Relaxed structures: CaSnO3/Ba0.5Pb0.5SnO3 on KTaO3(001)

Each layer is strained to the substrate's lattice, and an alloy is one ordered cell. In a superlattice, the layers' middles were held while the interfaces relaxed.

A superlattice of the two layers (Ba5Ca13O72Pb6Sn24), relaxed in r2SCAN:
120
Lattice="5.643 0 0 0 5.643 0 0 -0.0773 48.7518" pbc="T T T"
Sn 5.624 0.022 0.006
Sn 2.855 2.846 0.003
O 3.945 1.135 0.164
O 4.549 3.938 0.281
O 0.145 0.056 2.11
O 2.558 2.812 2.1
Ba 2.826 5.606 2.127
Pb 0.046 2.766 2.153
O 4.413 1.582 4.16
Sn 2.8 2.798 4.224
O 4.039 4.391 4.15
Sn 0 5.627 4.223
O 1.611 1.181 4.311
O 1.182 3.992 4.299
O 2.987 2.822 6.336
Pb 5.544 2.893 6.346
O 5.572 5.5 6.338
Ba 2.81 5.625 6.333
O 1.175 1.62 8.402
Sn 2.821 2.793 8.446
O 1.632 4.424 8.415
Sn 0 5.615 8.446
O 4.011 1.163 8.477
O 4.468 3.967 8.491
Pb 0.099 2.786 10.558
O 2.663 2.786 10.558
O 0.052 5.608 10.558
Ba 2.837 5.608 10.558
O 4.468 1.606 12.625
O 4.011 4.41 12.639
O 1.632 1.149 12.7
Sn 2.821 2.779 12.67
O 1.175 3.953 12.714
Sn 0 5.601 12.67
O 2.98 2.772 14.781
Pb 5.544 2.772 14.781
Ba 2.806 5.594 14.781
O 5.591 5.594 14.781
O 1.182 1.578 16.847
O 1.622 4.391 16.843
O 4.013 1.141 16.947
Sn 2.814 2.766 16.894
O 4.454 3.947 16.919
Sn 5.639 5.59 16.891
O 2.627 2.787 19.012
Pb 0.084 2.852 18.971
O 0.06 5.44 19.011
Ba 2.821 5.602 19.026
O 4.485 1.608 20.867
Sn 2.825 2.757 21.12
Sn 5.617 5.576 21.122
O 1.148 3.913 21.185
O 3.903 4.468 21.183
O 1.667 1.064 21.304
Ca 2.9 0.063 23.122
Pb 5.594 2.683 23.145
O 5.273 0.091 23.172
O 3.121 2.509 23.17
O 1.787 4.503 24.788
O 1.106 1.645 24.986
Sn 2.807 2.743 25.196
Sn 0.051 5.536 25.187
O 3.98 1.071 25.55
O 4.525 3.884 25.514
Ca 5.601 2.455 27.135
Ca 2.892 5.319 27.126
O 0.573 0.086 27.165
O 2.272 2.989 27.16
O 3.965 1.069 28.681
O 4.521 3.882 28.687
Sn 2.835 2.751 29.121
Sn 0.003 5.558 29.123
O 1.142 1.598 29.522
O 1.69 4.416 29.56
Ca 2.758 0.194 31.085
O 3.412 2.523 31.082
Ca 0.073 3.013 31.075
O 5.057 5.349 31.082
O 1.134 1.602 32.624
O 1.688 4.423 32.624
Sn 2.821 2.744 33.045
Sn 0 5.566 33.045
O 3.955 1.065 33.465
O 4.509 3.887 33.465
O 0.583 0.138 35.008
Ca 5.58 2.473 35.008
O 2.238 2.96 35.008
Ca 2.884 5.294 35.008
O 3.955 1.065 36.551
O 4.509 3.887 36.551
Sn 2.821 2.744 36.971
Sn 0 5.566 36.971
O 1.134 1.602 37.392
O 1.688 4.423 37.392
Ca 2.759 0.194 38.935
O 3.405 2.528 38.935
Ca 0.063 3.015 38.935
O 5.06 5.35 38.935
O 1.137 1.603 40.47
O 1.686 4.425 40.472
Sn 2.82 2.749 40.896
Sn 0.002 5.571 40.896
O 3.959 1.075 41.324
O 4.507 3.895 41.318
O 0.592 0.153 42.856
Ca 5.571 2.48 42.862
O 2.229 2.967 42.855
Ca 2.894 5.302 42.869
O 3.954 1.074 44.421
O 4.508 3.901 44.393
Sn 0.015 -0.072 44.816
Sn 2.81 2.758 44.813
O 1.705 4.449 45.239
O 1.125 1.621 45.26
Ca 2.801 0.2 46.798
O 3.353 2.587 46.77
Ca 0.037 3.004 46.828
O 5.12 5.354 46.776
O 1.677 4.424 48.449
O 1.165 1.596 48.462
